Relaxed point defects in CdGa2Te4 (I-4)

Each is one defect in a periodic cell, named by the atoms that it adds and removes. Nearby atoms may have rearranged, and its site needn't be the most stable one. Unless it was free, the lattice is the bulk crystal's, which may come from another functional.

One Te vacancy (Cd8Ga16Te31, charge +2), relaxed in r2SCAN:
55
Lattice="-12.4553 0 0 0 -12.4553 0 -6.2276 -6.2276 11.8463" pbc="T T T"
Ga -3.159 -9.381 0.035
Ga -3.152 -3.17 0.022
Ga -9.287 -3.152 0.05
Cd -6.154 -0.079 0.074
Te -1.728 -7.745 1.557
Te -4.493 -10.909 1.689
Te -7.937 -7.823 1.654
Te -10.708 -4.662 1.674
Te -4.517 -4.688 1.675
Te -7.917 -1.603 1.66
Te -1.741 -1.632 1.667
Ga -6.203 -9.377 2.987
Ga -12.426 -3.125 2.971
Ga -6.224 -3.144 2.975
Ga -12.917 -8.984 3.414
Te -10.923 -13.805 4.234
Te -4.731 -13.877 4.309
Te -14.017 -11.091 4.326
Te -7.791 -11.038 4.271
Te -10.946 -7.634 4.338
Te -4.721 -7.618 4.284
Te -13.967 -4.806 4.305
Te -7.75 -4.827 4.32
Cd -9.333 -15.518 5.874
Ga -6.261 -12.456 5.913
Cd -3.171 -9.307 5.945
Ga -6.237 -6.235 5.947
Cd -3.118 -3.109 5.915
Ga -12.398 -12.468 5.955
Cd -9.333 -9.377 5.965
Ga -12.456 -6.152 5.978
Te -13.857 -13.98 7.543
Te -4.871 -10.899 7.536
Te -13.839 -7.76 7.548
Te -7.623 -13.993 7.562
Te -11.043 -10.931 7.591
Te -7.634 -7.765 7.577
Te -4.825 -4.69 7.555
Te -11.021 -4.637 7.553
Ga -15.557 -12.392 8.79
Ga -15.574 -6.224 8.813
Ga -9.325 -12.473 8.891
Ga -9.351 -6.21 8.856
Te -13.918 -17.096 10.172
Te -7.819 -16.957 10.227
Te -17.049 -14.154 10.156
Te -10.86 -14.163 10.238
Te -14.039 -10.752 10.205
Te -7.817 -10.764 10.24
Te -16.98 -7.978 10.199
Te -10.838 -7.935 10.215
Ga -15.091 -15.236 11.439
Cd -6.586 -6.669 11.455
Cd -18.588 -12.404 11.823
Cd -12.429 -12.415 11.832

One Te vacancy (Cd8Ga16Te31, charge -2), relaxed in r2SCAN:
55
Lattice="-12.4553 0 0 0 -12.4553 0 -6.2276 -6.2276 11.8463" pbc="T T T"
Cd -0.013 -6.325 0.007
Cd -6.338 -6.241 0.006
Ga -3.074 -3.111 0.033
Ga -9.435 -3.041 0.045
Cd -11.502 -11.217 0.585
Te -8.027 -7.964 1.532
Te -1.568 -1.566 1.465
Te -4.537 -10.867 1.604
Te -10.766 -4.668 1.647
Te -4.54 -4.664 1.606
Te -7.885 -1.582 1.622
Te -1.739 -7.863 1.657
Ga -12.562 -9.848 2.653
Ga -6.264 -9.34 2.901
Ga -12.52 -3.114 2.899
Ga -6.214 -3.131 2.951
Te -11.004 -13.833 4.241
Te -11.134 -7.929 4.156
Te -4.712 -13.886 4.312
Te -7.766 -11.028 4.294
Te -4.742 -7.632 4.255
Te -13.958 -4.824 4.327
Te -7.75 -4.837 4.271
Te -14.192 -11.177 4.364
Cd -9.368 -3.087 5.829
Cd -15.552 -15.575 5.949
Ga -12.532 -12.456 5.916
Ga -6.251 -12.45 5.935
Cd -9.388 -9.296 5.881
Cd -3.163 -9.325 5.897
Ga -12.433 -6.373 5.864
Ga -6.227 -6.238 5.929
Te -7.66 -14.019 7.531
Te -11.054 -10.95 7.524
Te -10.932 -4.821 7.455
Te -13.89 -13.958 7.602
Te -4.882 -10.866 7.57
Te -13.896 -7.816 7.562
Te -7.602 -7.801 7.552
Te -4.794 -4.731 7.558
Ga -9.37 -12.486 8.871
Ga -15.616 -12.388 8.881
Ga -15.515 -6.233 8.949
Ga -9.205 -6.213 8.946
Te -13.877 -16.946 10.036
Te -17.017 -14.121 10.206
Te -10.921 -14.15 10.205
Te -7.842 -10.818 10.232
Te -14.125 -10.661 10.244
Te -10.792 -7.92 10.208
Te -7.731 -16.983 10.367
Te -17.144 -7.457 10.653
Ga -15.657 -15.929 11.775
Ga -9.351 -15.534 11.824
Cd -12.45 -6.209 11.767

One Te vacancy (Cd8Ga16Te31, charge -1, atomic moments summing to 0.6 μB), relaxed in r2SCAN:
55
Lattice="-12.4553 0 0 0 -12.4553 0 -6.2276 -6.2276 11.8463" pbc="T T T"
Ga -3.06 -3.105 0.028
Ga -9.441 -3.033 0.062
Cd -11.558 -11.261 0.541
Te -1.57 -1.554 1.488
Te -4.538 -10.88 1.613
Te -8.038 -7.944 1.568
Te -1.717 -7.869 1.635
Te -10.772 -4.664 1.65
Te -4.533 -4.667 1.594
Te -7.883 -1.589 1.641
Ga -12.481 -9.699 2.678
Ga -6.264 -9.364 2.914
Ga -12.526 -3.122 2.913
Ga -6.2 -3.137 2.956
Te -10.986 -13.857 4.246
Te -11.065 -7.871 4.173
Te -4.745 -7.644 4.247
Te -4.704 -13.877 4.308
Te -14.084 -11.153 4.285
Te -7.776 -11.041 4.292
Te -13.977 -4.838 4.319
Te -7.743 -4.831 4.28
Cd -3.135 -9.349 5.844
Ga -12.498 -12.464 5.907
Ga -6.261 -12.47 5.928
Cd -9.366 -9.315 5.907
Ga -12.466 -6.368 5.873
Ga -6.226 -6.243 5.925
Cd -15.556 -3.124 5.941
Cd -9.377 -3.109 5.857
Te -7.666 -14.026 7.54
Te -11.064 -10.945 7.531
Te -4.849 -10.892 7.534
Te -10.975 -4.832 7.481
Te -13.875 -13.97 7.584
Te -13.914 -7.831 7.561
Te -7.593 -7.796 7.56
Te -4.805 -4.727 7.552
Ga -9.372 -12.483 8.867
Ga -15.594 -12.409 8.865
Ga -15.553 -6.245 8.926
Ga -9.216 -6.225 8.95
Te -13.946 -16.976 10.113
Te -17.066 -14.138 10.185
Te -10.923 -14.147 10.21
Te -7.838 -10.806 10.214
Te -10.797 -7.935 10.208
Te -14.152 -10.672 10.251
Te -7.748 -16.984 10.364
Te -17.171 -7.459 10.651
Ga -15.656 -15.793 11.78
Ga -9.372 -15.55 11.824
Cd -12.562 -12.457 11.844
Cd -6.242 -12.511 11.843
Cd -12.435 -6.248 11.794

One Ga vacancy (Cd8Ga15Te32, charge -3), loosely relaxed in r2SCAN:
55
Lattice="-12.4553 0 0 0 -12.4553 0 -6.2276 -6.2276 11.8463" pbc="T T T"
Ga -9.38 -9.367 0.015
Cd -0.004 -6.223 0.007
Ga -9.334 -3.138 0.001
Ga -3.088 -3.101 0.016
Cd -12.47 -12.443 0.053
Te -4.487 -10.871 1.63
Te -7.895 -7.842 1.595
Te -1.714 -7.796 1.616
Te -10.716 -4.685 1.617
Te -4.551 -4.642 1.611
Te -7.943 -1.58 1.63
Te -10.77 -10.857 1.679
Te -1.669 -1.632 1.666
Ga -6.214 -9.37 2.965
Ga -12.347 -3.13 3.038
Ga -6.232 -3.099 2.964
Ga -12.551 -9.358 3.053
Te -4.706 -13.884 4.3
Te -7.755 -11.018 4.307
Te -4.715 -7.657 4.313
Te -10.929 -7.599 4.284
Te -13.99 -4.844 4.292
Te -7.749 -4.791 4.318
Te -11.169 -13.859 4.467
Te -13.746 -11.062 4.509
Cd -9.392 -15.44 5.82
Cd -3.085 -9.467 5.818
Ga -6.234 -12.46 5.928
Ga -12.463 -6.235 5.93
Ga -6.231 -6.229 5.928
Cd -15.456 -15.524 5.993
Cd -9.432 -9.351 5.995
Te -13.889 -13.761 7.386
Te -11.015 -11.125 7.354
Te -13.879 -7.786 7.543
Te -11.029 -4.695 7.532
Te -4.784 -4.712 7.527
Te -7.609 -14.006 7.554
Te -4.862 -10.915 7.554
Te -7.633 -7.757 7.559
Ga -15.615 -12.573 8.809
Ga -9.32 -12.336 8.79
Ga -15.534 -6.234 8.864
Ga -9.367 -6.236 8.859
Te -7.855 -17.002 10.236
Te -14.047 -16.949 10.208
Te -10.827 -14.107 10.163
Te -14.118 -10.788 10.179
Te -7.78 -10.723 10.249
Te -17.075 -7.889 10.249
Te -10.866 -7.943 10.219
Te -17.153 -14.195 10.255
Cd -12.456 -18.669 11.834
Ga -9.366 -15.519 11.836
Cd -12.463 -12.447 11.764

One Ga vacancy (Cd8Ga15Te32, charge -2, atomic moments summing to 0.6 μB), relaxed in r2SCAN:
55
Lattice="-12.4553 0 0 0 -12.4553 0 -6.2276 -6.2276 11.8463" pbc="T T T"
Cd -12.458 -12.436 0.032
Ga -9.377 -9.35 0
Cd -0.02 -6.207 0.012
Ga -9.348 -3.131 0.009
Ga -3.105 -3.112 0.026
Te -4.496 -10.882 1.633
Te -7.902 -7.831 1.592
Te -1.724 -7.803 1.619
Te -4.546 -4.654 1.627
Te -10.76 -4.635 1.64
Te -7.948 -1.588 1.638
Te -10.766 -10.845 1.657
Te -1.685 -1.592 1.662
Ga -6.219 -9.36 2.952
Ga -12.524 -9.341 3.032
Ga -6.232 -3.11 2.968
Ga -12.395 -3.07 3.067
Te -4.708 -13.888 4.303
Te -7.752 -11.032 4.286
Te -4.71 -7.658 4.304
Te -10.92 -7.583 4.279
Te -13.981 -4.802 4.315
Te -7.743 -4.822 4.307
Te -10.98 -13.829 4.399
Te -13.622 -11.048 4.599
Cd -3.086 -9.466 5.801
Cd -9.364 -15.525 5.865
Ga -6.229 -12.457 5.922
Cd -9.395 -9.344 5.946
Ga -12.46 -6.229 5.93
Ga -6.231 -6.245 5.936
Cd -15.501 -15.525 6.023
Te -11.067 -11.085 7.338
Te -13.881 -13.793 7.404
Te -4.855 -10.909 7.542
Te -13.887 -7.776 7.528
Te -7.601 -14.014 7.551
Te -7.641 -7.776 7.566
Te -11.042 -4.7 7.553
Te -4.808 -4.723 7.55
Ga -15.595 -12.541 8.798
Ga -9.347 -12.407 8.772
Ga -9.374 -6.252 8.872
Ga -15.546 -6.24 8.876
Te -14.051 -16.96 10.208
Te -7.86 -17.005 10.225
Te -10.859 -14.134 10.164
Te -14.11 -10.772 10.185
Te -7.834 -10.742 10.222
Te -10.887 -7.97 10.215
Te -17.088 -7.908 10.24
Te -17.135 -14.154 10.25
Ga -9.37 -15.535 11.834
Cd -12.464 -12.442 11.77
Cd -12.472 -6.224 11.837

One interstitial Te atom (Cd8Ga16Te33, charge -2), loosely relaxed in r2SCAN:
57
Lattice="-12.4553 0 0 0 -12.4553 0 -6.2276 -6.2276 11.8463" pbc="T T T"
Cd -6.341 -12.396 0.047
Cd -6.268 -6.114 0.013
Te -10.208 -11.281 1.405
Te -12.543 -9.345 1.461
Te -2.212 -7.424 1.54
Te -4.595 -10.764 1.598
Te -7.961 -7.787 1.58
Te -10.851 -4.584 1.597
Te -4.577 -4.533 1.646
Te -1.728 -1.517 1.554
Te -7.949 -1.63 1.667
Ga -6.276 -9.262 2.978
Ga -12.53 -3.048 2.957
Ga -6.263 -3.079 3.072
Ga -11.701 -10.077 3.909
Te -4.743 -13.749 4.296
Te -7.844 -4.79 4.301
Te -14.019 -4.736 4.334
Te -11.078 -13.793 4.35
Te -7.774 -10.928 4.39
Te -4.794 -7.58 4.389
Te -10.751 -7.255 4.416
Te -14.348 -11.252 4.468
Cd -9.424 -15.509 5.898
Cd -3.176 -15.476 5.913
Ga -12.707 -12.472 6.025
Ga -6.255 -12.373 5.98
Cd -3.186 -9.335 5.991
Cd -9.424 -9.17 5.97
Ga -6.339 -6.163 5.987
Ga -12.4 -6.09 5.961
Te -7.719 -13.921 7.545
Te -11.157 -10.876 7.508
Te -13.878 -7.683 7.498
Te -4.852 -4.634 7.551
Te -11.122 -4.518 7.631
Te -13.973 -14.054 7.703
Te -4.917 -10.881 7.676
Te -7.679 -7.65 7.681
Ga -9.466 -12.375 8.831
Ga -15.574 -6.185 8.844
Ga -15.659 -12.455 8.942
Ga -9.445 -6.091 8.897
Te -13.951 -16.955 10.064
Te -11.065 -14.035 10.091
Te -7.958 -10.633 10.134
Te -17.117 -7.894 10.143
Te -7.943 -16.868 10.23
Te -14.12 -10.7 10.217
Te -10.976 -7.822 10.216
Te -17.15 -14.108 10.319
Cd -6.219 -18.555 11.801
Ga -15.487 -15.633 11.761
Ga -9.538 -15.367 11.773
Cd -6.424 -12.354 11.827
Ga -15.637 -9.28 11.836
Ga -9.448 -9.249 11.817

One interstitial Te atom (Cd8Ga16Te33, charge -1, atomic moments summing to 0.6 μB), loosely relaxed in r2SCAN:
57
Lattice="-12.4553 0 0 0 -12.4553 0 -6.2276 -6.2276 11.8463" pbc="T T T"
Cd -12.464 -12.321 0.049
Ga -9.314 -9.368 0.031
Ga -9.409 -3.071 0.021
Cd -6.317 -12.403 0.055
Te -12.695 -9.177 1.312
Te -2.322 -7.305 1.409
Te -10.296 -11.207 1.623
Te -4.572 -10.773 1.619
Te -7.946 -7.762 1.633
Te -10.843 -4.626 1.619
Te -4.585 -4.544 1.625
Te -1.734 -1.529 1.611
Te -7.96 -1.612 1.673
Ga -6.26 -9.274 2.993
Ga -12.514 -3.078 2.962
Ga -6.258 -3.07 3.046
Ga -11.868 -9.865 3.67
Te -11.035 -13.836 4.345
Te -4.732 -13.758 4.306
Te -14.02 -4.78 4.308
Te -7.81 -4.787 4.325
Te -14.158 -11.15 4.422
Te -7.763 -10.955 4.379
Te -4.764 -7.586 4.377
Te -10.813 -7.447 4.425
Cd -9.387 -15.523 5.933
Cd -3.182 -15.52 5.898
Ga -12.613 -12.503 6.01
Ga -6.252 -12.397 5.98
Cd -3.164 -9.323 5.98
Cd -9.316 -9.222 6.021
Ga -12.467 -6.159 5.961
Ga -6.302 -6.177 5.989
Te -11.132 -10.877 7.484
Te -13.965 -14.042 7.632
Te -7.688 -13.936 7.58
Te -4.88 -10.884 7.63
Te -13.894 -7.708 7.559
Te -11.129 -4.588 7.582
Te -4.861 -4.63 7.572
Te -7.645 -7.665 7.686
Ga -9.443 -12.375 8.827
Ga -15.624 -12.441 8.921
Ga -15.597 -6.175 8.88
Ga -9.451 -6.138 8.893
Te -11.096 -14.042 10.02
Te -7.947 -10.601 10.1
Te -14.026 -16.942 10.168
Te -14.115 -10.685 10.22
Te -17.129 -7.855 10.232
Te -10.97 -7.849 10.233
Te -7.977 -16.914 10.254
Te -17.115 -14.084 10.311
Ga -9.616 -15.38 11.728
Cd -12.504 -12.369 11.831
Cd -6.388 -12.291 11.758
Ga -9.413 -9.25 11.827

One interstitial Cd atom (Cd9Ga16Te32, charge +2), relaxed in r2SCAN:
57
Lattice="-12.4553 0 0 0 -12.4553 0 -6.2276 -6.2276 11.8463" pbc="T T T"
Te -1.492 -7.934 1.373
Te -4.717 -4.502 1.379
Te -10.71 -10.909 1.596
Te -4.493 -10.876 1.601
Te -7.947 -7.812 1.594
Te -10.703 -4.643 1.605
Te -1.702 -1.577 1.592
Te -7.947 -1.53 1.576
Ga -6.275 -9.401 2.849
Cd -3.1 -6.209 2.893
Ga -12.38 -3.047 2.85
Ga -12.368 -9.404 2.984
Ga -6.3 -3.024 2.985
Te -10.903 -13.833 4.248
Te -4.707 -13.819 4.243
Te -13.967 -11.061 4.239
Te -10.918 -7.612 4.244
Te -7.755 -4.809 4.242
Te -7.766 -11.047 4.255
Te -4.811 -7.801 4.454
Te -13.853 -4.625 4.461
Ga -12.434 -12.45 5.886
Ga -6.237 -12.436 5.896
Cd -9.322 -9.322 5.875
Cd -9.343 -3.094 5.877
Cd -3.21 -15.434 5.987
Cd -15.456 -9.443 5.982
Ga -12.394 -6.305 5.963
Ga -6.276 -6.129 5.96
Te -13.821 -13.968 7.535
Te -7.618 -13.992 7.511
Te -11.035 -10.905 7.496
Te -4.818 -10.937 7.531
Te -7.619 -7.753 7.521
Te -11.029 -4.696 7.512
Te -13.84 -7.773 7.572
Te -4.802 -4.682 7.56
Ga -15.548 -12.452 8.83
Ga -9.331 -12.446 8.794
Ga -9.325 -6.222 8.823
Ga -15.555 -6.229 8.883
Te -10.859 -14.149 10.128
Te -7.811 -10.73 10.127
Te -10.852 -7.907 10.15
Te -14.026 -16.961 10.173
Te -7.815 -16.976 10.157
Te -17.057 -14.167 10.151
Te -14.062 -10.72 10.155
Te -17.097 -7.927 10.186
Ga -9.408 -15.62 11.732
Cd -12.572 -12.554 11.671
Cd -18.545 -12.334 11.667
Ga -9.266 -9.268 11.728
Ga -15.566 -15.586 11.806
Ga -15.556 -9.317 11.809
Cd -12.438 -6.216 11.78
Cd -6.221 -6.207 11.79

One interstitial Ga atom (Cd8Ga17Te32, charge +3), relaxed in r2SCAN:
57
Lattice="-12.4553 0 0 0 -12.4553 0 -6.2276 -6.2276 11.8463" pbc="T T T"
Te -1.571 -7.829 1.452
Te -4.608 -4.587 1.462
Te -10.755 -10.855 1.62
Te -4.467 -10.869 1.606
Te -7.935 -7.777 1.615
Te -10.691 -4.649 1.636
Te -7.883 -1.563 1.589
Te -1.706 -1.557 1.605
Ga -6.24 -9.37 2.811
Ga -12.402 -3.061 2.826
Ga -3.083 -6.21 2.924
Ga -6.266 -3.037 3.041
Ga -12.387 -9.371 3.052
Te -4.679 -13.804 4.249
Te -10.939 -13.876 4.259
Te -13.979 -11.054 4.259
Te -7.709 -10.985 4.264
Te -10.905 -7.589 4.264
Te -7.743 -4.81 4.265
Te -4.704 -7.707 4.409
Te -13.933 -4.709 4.427
Cd -9.339 -15.547 5.899
Ga -12.433 -12.446 5.898
Ga -6.216 -12.419 5.9
Cd -9.302 -9.304 5.891
Cd -3.222 -15.422 6.009
Cd -15.419 -9.428 6.019
Ga -12.393 -6.34 6.001
Ga -6.247 -6.075 5.987
Te -13.824 -13.965 7.544
Te -7.603 -13.98 7.506
Te -11.031 -10.889 7.491
Te -4.803 -10.913 7.538
Te -7.578 -7.736 7.525
Te -11.039 -4.694 7.525
Te -13.83 -7.773 7.631
Te -4.794 -4.649 7.606
Ga -9.322 -12.433 8.776
Ga -9.305 -6.215 8.839
Ga -15.55 -12.445 8.86
Ga -15.549 -6.208 8.92
Te -10.867 -14.129 10.105
Te -7.788 -10.718 10.105
Te -14.027 -16.938 10.211
Te -7.813 -16.936 10.182
Te -17.073 -14.153 10.192
Te -14.048 -10.714 10.181
Te -17.086 -7.914 10.216
Te -10.828 -7.92 10.179
Ga -9.446 -15.587 11.729
Cd -12.554 -12.553 11.682
Cd -18.544 -12.286 11.684
Ga -9.21 -9.276 11.735
Cd -6.222 -18.644 11.801
Ga -15.567 -15.56 11.84
Ga -15.549 -9.315 11.834
Cd -12.422 -6.206 11.783

One interstitial Ga atom (Cd8Ga17Te32, charge +1), loosely relaxed in r2SCAN:
57
Lattice="-12.4553 0 0 0 -12.4553 0 -6.2276 -6.2276 11.8463" pbc="T T T"
Cd -6.241 -12.426 0.024
Ga -9.381 -9.37 0.023
Ga -9.372 -3.093 0
Te -1.537 -7.902 1.513
Te -10.755 -10.92 1.642
Te -7.991 -7.825 1.638
Te -4.64 -4.482 1.563
Te -7.977 -1.557 1.623
Te -1.717 -1.56 1.645
Te -4.518 -10.849 1.669
Te -10.745 -4.617 1.65
Ga -4.337 -7.36 1.801
Ga -12.395 -9.398 3.029
Ga -6.343 -9.403 3.003
Ga -12.484 -3.118 2.96
Ga -6.311 -3.033 3.026
Te -14.029 -4.846 4.238
Te -10.967 -13.878 4.302
Te -4.722 -13.834 4.295
Te -13.985 -11.057 4.304
Te -7.829 -11.106 4.332
Te -10.945 -7.616 4.294
Te -7.781 -4.814 4.296
Te -4.829 -7.78 4.551
Cd -9.361 -15.549 5.931
Ga -12.469 -12.473 5.945
Cd -9.384 -9.33 5.927
Ga -12.497 -6.209 5.902
Cd -3.111 -3.111 5.87
Ga -6.24 -12.466 5.951
Cd -15.47 -9.428 6.048
Ga -6.308 -6.129 6.025
Te -11.076 -4.699 7.526
Te -13.888 -14.001 7.553
Te -7.631 -14.001 7.571
Te -11.072 -10.929 7.559
Te -4.84 -10.946 7.579
Te -7.676 -7.759 7.568
Te -13.846 -7.725 7.576
Te -4.796 -4.649 7.568
Ga -9.361 -12.466 8.848
Ga -15.598 -12.486 8.883
Ga -9.413 -6.254 8.85
Ga -15.566 -6.207 8.892
Te -14.061 -16.961 10.239
Te -7.834 -17.039 10.161
Te -17.113 -14.17 10.238
Te -10.867 -14.179 10.163
Te -14.106 -10.732 10.182
Te -7.869 -10.743 10.211
Te -17.106 -7.91 10.206
Te -10.92 -7.917 10.228
Cd -12.547 -12.446 11.739
Ga -9.324 -15.641 11.778
Cd -18.619 -12.341 11.78
Ga -9.32 -9.254 11.818
Cd -6.246 -6.231 11.839

One interstitial Ga atom (Cd8Ga17Te32, charge +2, atomic moments summing to 0.6 μB), relaxed in r2SCAN:
57
Lattice="-12.4553 0 0 0 -12.4553 0 -6.2276 -6.2276 11.8463" pbc="T T T"
Te -1.536 -7.884 1.402
Te -4.621 -4.557 1.461
Te -10.728 -10.866 1.598
Te -4.49 -10.88 1.622
Te -7.953 -7.796 1.611
Te -10.685 -4.623 1.625
Te -7.9 -1.559 1.582
Te -1.692 -1.538 1.619
Ga -6.332 -9.451 2.852
Ga -12.312 -2.965 2.858
Ga -12.383 -9.373 3.002
Ga -3.046 -6.225 3.027
Ga -6.26 -3.043 3.007
Te -10.835 -13.765 4.272
Te -4.697 -13.806 4.259
Te -7.814 -11.096 4.269
Te -13.96 -11.039 4.266
Te -10.915 -7.593 4.256
Te -7.745 -4.8 4.267
Te -4.851 -7.808 4.405
Te -13.797 -4.559 4.439
Cd -9.328 -15.532 5.904
Ga -12.413 -12.429 5.907
Ga -6.243 -12.433 5.915
Cd -9.321 -9.319 5.882
Cd -3.196 -15.431 5.992
Cd -15.475 -9.4 5.977
Ga -12.391 -6.277 5.971
Ga -6.26 -6.129 5.968
Te -13.806 -13.967 7.536
Te -11.035 -10.881 7.53
Te -4.809 -10.917 7.533
Te -7.597 -7.757 7.519
Te -11.01 -4.693 7.532
Te -7.604 -13.985 7.551
Te -13.843 -7.748 7.572
Te -4.799 -4.669 7.568
Ga -15.532 -12.439 8.831
Ga -9.326 -12.431 8.813
Ga -9.309 -6.237 8.842
Ga -15.549 -6.207 8.898
Te -10.862 -14.137 10.134
Te -7.796 -10.71 10.135
Te -7.823 -16.964 10.176
Te -14.025 -16.944 10.193
Te -17.056 -14.136 10.165
Te -14.04 -10.72 10.175
Te -17.083 -7.911 10.202
Te -10.842 -7.92 10.188
Ga -9.428 -15.612 11.747
Cd -12.541 -12.541 11.718
Cd -18.544 -12.302 11.696
Cd -6.221 -18.647 11.8
Ga -15.567 -15.554 11.816
Ga -15.542 -9.317 11.816
Ga -9.234 -9.267 11.768
Cd -12.425 -6.206 11.79

Te in place of one Ga atom (Cd8Ga15Te33, charge +3), loosely relaxed in r2SCAN:
56
Lattice="-12.4553 0 0 0 -12.4553 0 -6.2276 -6.2276 11.8463" pbc="T T T"
Ga -3.071 -9.316 0.01
Cd -6.203 -6.181 0.016
Cd -6.075 -0.053 0.004
Ga -9.464 -9.195 0.068
Cd -0.091 -6.117 0.102
Te -10.718 -10.882 1.625
Te -4.499 -10.84 1.641
Te -7.922 -7.773 1.633
Te -10.701 -4.62 1.635
Te -4.49 -4.622 1.639
Te -7.928 -1.576 1.558
Te -1.695 -1.542 1.586
Te -1.75 -7.781 1.691
Ga -12.391 -9.266 2.867
Ga -12.455 -3.09 2.864
Ga -6.256 -9.33 2.967
Ga -6.19 -3.09 2.958
Te -10.736 -13.815 4.094
Te -14.033 -10.987 4.137
Te -7.765 -4.803 4.22
Te -4.667 -13.866 4.327
Te -7.725 -11.061 4.306
Te -10.922 -7.627 4.29
Te -4.723 -7.626 4.277
Te -13.934 -4.727 4.295
Te -12.489 -12.556 5.936
Ga -6.201 -12.466 5.938
Cd -9.273 -9.296 5.868
Cd -3.149 -9.3 5.939
Ga -12.445 -6.2 5.892
Ga -6.293 -6.247 5.871
Cd -9.284 -3.141 5.913
Cd -3.178 -3.192 5.964
Te -7.622 -7.764 7.549
Te -13.864 -7.716 7.531
Te -11.032 -4.685 7.519
Te -4.961 -4.695 7.517
Te -7.646 -13.97 7.551
Te -4.658 -11.079 7.55
Te -11.021 -10.818 7.641
Te -13.961 -14.642 8.16
Ga -15.671 -6.214 8.719
Ga -9.319 -6.206 8.834
Ga -9.271 -12.463 8.965
Ga -15.64 -12.671 9.072
Te -14.211 -16.798 10.104
Te -10.843 -7.966 10.136
Te -7.832 -16.959 10.203
Te -14.088 -10.846 10.184
Te -7.778 -10.681 10.198
Te -17.078 -7.888 10.183
Te -17.339 -14.17 10.347
Te -10.831 -14.119 10.266
Cd -6.22 -18.647 11.793
Ga -15.574 -9.355 11.774
Ga -9.33 -9.339 11.843

Cd in place of one Te atom (Cd9Ga16Te31, charge -2), relaxed in r2SCAN:
56
Lattice="-12.4553 0 0 0 -12.4553 0 -6.2276 -6.2276 11.8463" pbc="T T T"
Cd -0.014 -6.311 0.02
Ga -3.174 -3.152 0.026
Ga -3.014 -9.332 0.053
Cd -12.312 -0.263 0.081
Ga -9.293 -9.594 0.247
Te -7.985 -1.512 1.548
Cd -10.694 -11.303 1.63
Te -4.544 -10.836 1.616
Te -10.787 -4.579 1.596
Te -1.829 -1.619 1.647
Te -1.602 -7.911 1.722
Te -7.863 -7.735 1.651
Te -4.579 -4.659 1.651
Ga -6.191 -9.239 2.947
Ga -12.494 -3.061 2.936
Ga -6.296 -3.074 2.911
Ga -12.22 -9.607 2.954
Te -10.997 -13.773 4.288
Te -4.751 -13.839 4.252
Te -7.749 -10.941 4.286
Te -10.954 -7.555 4.331
Te -13.937 -4.771 4.34
Te -7.798 -4.759 4.293
Te -14.11 -11.042 4.383
Te -4.673 -7.594 4.358
Cd -9.389 -15.501 5.911
Cd -3.134 -15.523 5.888
Ga -6.258 -12.449 5.909
Cd -9.38 -9.248 5.905
Ga -6.245 -6.166 5.92
Ga -12.561 -12.409 5.95
Cd -15.595 -9.33 6
Ga -12.387 -6.17 5.975
Te -11.023 -10.93 7.538
Te -13.837 -7.721 7.548
Te -4.808 -4.665 7.54
Te -13.887 -13.991 7.586
Te -7.635 -13.993 7.558
Te -4.871 -10.954 7.585
Te -7.629 -7.721 7.556
Te -11.002 -4.641 7.622
Ga -15.63 -12.505 8.935
Ga -9.329 -12.451 8.884
Ga -15.536 -6.2 8.877
Ga -9.295 -6.184 8.931
Te -17.077 -8.041 10.001
Te -13.993 -16.933 10.094
Te -10.794 -14.164 10.248
Te -14.058 -10.774 10.206
Te -10.854 -7.915 10.219
Te -7.739 -17.069 10.34
Te -7.834 -10.765 10.27
Te -17.004 -14.206 10.36
Cd -12.475 -18.605 11.752
Cd -12.445 -12.473 11.811
Ga -15.605 -9.311 11.771

Ga in place of one Te atom (Cd8Ga17Te31, charge +1), relaxed in r2SCAN:
56
Lattice="-12.4553 0 0 0 -12.4553 0 -6.2276 -6.2276 11.8463" pbc="T T T"
Cd -6.232 -6.228 -0.001
Ga -3.146 -3.153 0.003
Cd -6.199 -0.014 0.001
Ga -3.135 -9.313 0.07
Ga -9.304 -3.159 0.073
Ga -10.855 -10.268 1.513
Te -7.962 -7.863 1.599
Te -4.536 -4.656 1.65
Te -7.912 -1.58 1.642
Te -4.523 -10.882 1.66
Te -1.667 -7.831 1.668
Te -10.745 -4.673 1.665
Te -1.76 -1.629 1.689
Ga -6.233 -9.34 2.957
Ga -12.436 -3.125 2.977
Ga -6.227 -3.122 2.98
Ga -12.565 -9.454 3.098
Te -10.947 -13.77 4.213
Te -4.723 -13.87 4.322
Te -7.79 -11.017 4.281
Te -10.975 -7.698 4.303
Te -4.726 -7.623 4.287
Te -13.96 -4.798 4.333
Te -7.765 -4.828 4.282
Te -14.092 -11.109 4.378
Cd -9.332 -15.494 5.827
Cd -15.569 -15.546 5.947
Ga -12.458 -12.46 5.945
Ga -6.259 -12.449 5.927
Ga -12.44 -6.233 5.945
Ga -6.237 -6.219 5.926
Cd -9.339 -9.32 5.953
Cd -3.164 -9.299 5.951
Te -7.652 -13.984 7.549
Te -10.974 -4.68 7.499
Te -13.834 -13.991 7.576
Te -11.039 -10.935 7.564
Te -4.845 -10.913 7.572
Te -13.838 -7.78 7.564
Te -7.599 -7.761 7.577
Te -4.812 -4.709 7.561
Ga -15.513 -6.203 8.837
Ga -9.341 -12.459 8.891
Ga -15.543 -12.425 8.851
Ga -9.296 -6.201 8.864
Te -13.908 -16.999 10.119
Te -10.856 -14.165 10.235
Te -17.027 -14.15 10.196
Te -7.814 -10.763 10.241
Te -14.036 -10.737 10.233
Te -10.822 -7.904 10.206
Te -7.786 -16.923 10.272
Te -16.973 -7.895 10.274
Cd -6.529 -6.573 11.582
Ga -15.435 -15.666 11.715
Cd -18.657 -12.478 11.836
